Relaxed structures from a DFT study of these cases:
- perovskite SrTiO3 with 3 Ba for Sr in 4 formula units; lowest arrangement found, stress-free
- perovskite BaTiO3; stress-free

They can include metastable forms, forms that only their symmetry keeps from distorting, and reference structures, such as a clean host or a free molecule. Many lattices were held, and may come from another functional. Learned potentials proposed many of the starting structures, and made any amorphous part.

A crystal, started in the perovskite structure (Ba3SrTi4O12), loosely relaxed in PBEsol with the lattice free:
{"group": "Amm2", "cell": {"a": 7.878, "b": 7.881, "c": 8.02}, "sites": [["Ba", "2a", 0, 0, 0.0087], ["Ba", "2a", 0, 0, 0.508], ["Ba", "2b", 0.5, 0, 0.5081], ["O", "4c", 0.2531, 0, 0.75], ["O", "4c", 0.2533, 0, 0.2485], ["O", "4d", 0, 0.2498, 0.7503], ["O", "4e", 0.5, 0.2479, 0.2475], ["O", "8f", 0.2542, 0.2471, 0.9958], ["Sr", "2b", 0.5, 0, 0.0153], ["Ti", "8f", 0.2522, 0.2494, 0.7654]]}

A crystal, started in the perovskite structure (Ba3SrTi4O12), relaxed in PBEsol with the lattice free:
{"group": "Pm", "cell": {"a": 5.619, "b": 5.606, "c": 7.92, "beta": 90.17}, "sites": [["Ba", "1a", 0.4912, 0, 0.0054], ["Ba", "1a", 0.4912, 0, 0.5057], ["Ba", "1b", 0.9906, 0.5, 0.5058], ["O", "1a", 0.0018, 0, 0.4977], ["O", "1a", 0.0023, 0, 0.9993], ["O", "1b", 0.5014, 0.5, 0.4978], ["O", "1b", 0.5072, 0.5, 0.9993], ["O", "2c", 0.2523, 0.2543, 0.2468], ["O", "2c", 0.2533, 0.2536, 0.754], ["O", "2c", 0.7565, 0.2493, 0.7542], ["O", "2c", 0.7568, 0.2498, 0.2466], ["Sr", "1b", 0.9834, 0.5, 0.008], ["Ti", "1a", 0.9811, 0, 0.2579], ["Ti", "1a", 0.9816, 0, 0.7627], ["Ti", "1b", 0.4798, 0.5, 0.2577], ["Ti", "1b", 0.4805, 0.5, 0.7624]]}

A crystal, started in the perovskite structure (Ba3SrTi4O12), relaxed in r2SCAN+rVV10 with the lattice free:
{"group": "Pm", "cell": {"a": 5.637, "b": 5.623, "c": 7.944, "beta": 90.18}, "sites": [["Ba", "1a", 0.4915, 0, 0.5056], ["Ba", "1a", 0.4916, 0, 0.0053], ["Ba", "1b", 0.9909, 0.5, 0.5056], ["O", "1a", 0.0013, 0, 0.4972], ["O", "1a", 0.0021, 0, 0.999], ["O", "1b", 0.5009, 0.5, 0.4973], ["O", "1b", 0.5066, 0.5, 0.999], ["O", "2c", 0.2524, 0.2551, 0.2466], ["O", "2c", 0.2533, 0.2545, 0.7545], ["O", "2c", 0.7569, 0.2488, 0.7548], ["O", "2c", 0.7572, 0.2493, 0.2464], ["Sr", "1b", 0.9848, 0.5, 0.0076], ["Ti", "1a", 0.9805, 0, 0.2579], ["Ti", "1a", 0.981, 0, 0.7632], ["Ti", "1b", 0.4791, 0.5, 0.2577], ["Ti", "1b", 0.4799, 0.5, 0.763]]}

A crystal, started in the perovskite structure (Ba3SrTi4O12), relaxed in LDA with the lattice free:
{"group": "Pm", "cell": {"a": 5.558, "b": 5.552, "c": 7.836, "beta": 90.07}, "sites": [["Ba", "1a", 0.4926, 0, 0.0045], ["Ba", "1a", 0.4926, 0, 0.5047], ["Ba", "1b", 0.9922, 0.5, 0.5047], ["O", "1a", 0.0007, 0, 0.5], ["O", "1a", 0.001, 0, 0.001], ["O", "1b", 0.5003, 0.5, 0.5001], ["O", "1b", 0.5054, 0.5, 0.001], ["O", "2c", 0.2502, 0.2534, 0.2476], ["O", "2c", 0.2508, 0.253, 0.7551], ["O", "2c", 0.7543, 0.2504, 0.7552], ["O", "2c", 0.7546, 0.2508, 0.2476], ["Sr", "1b", 0.9865, 0.5, 0.0061], ["Ti", "1a", 0.985, 0, 0.2552], ["Ti", "1a", 0.9852, 0, 0.7599], ["Ti", "1b", 0.484, 0.5, 0.2551], ["Ti", "1b", 0.4844, 0.5, 0.7597]]}
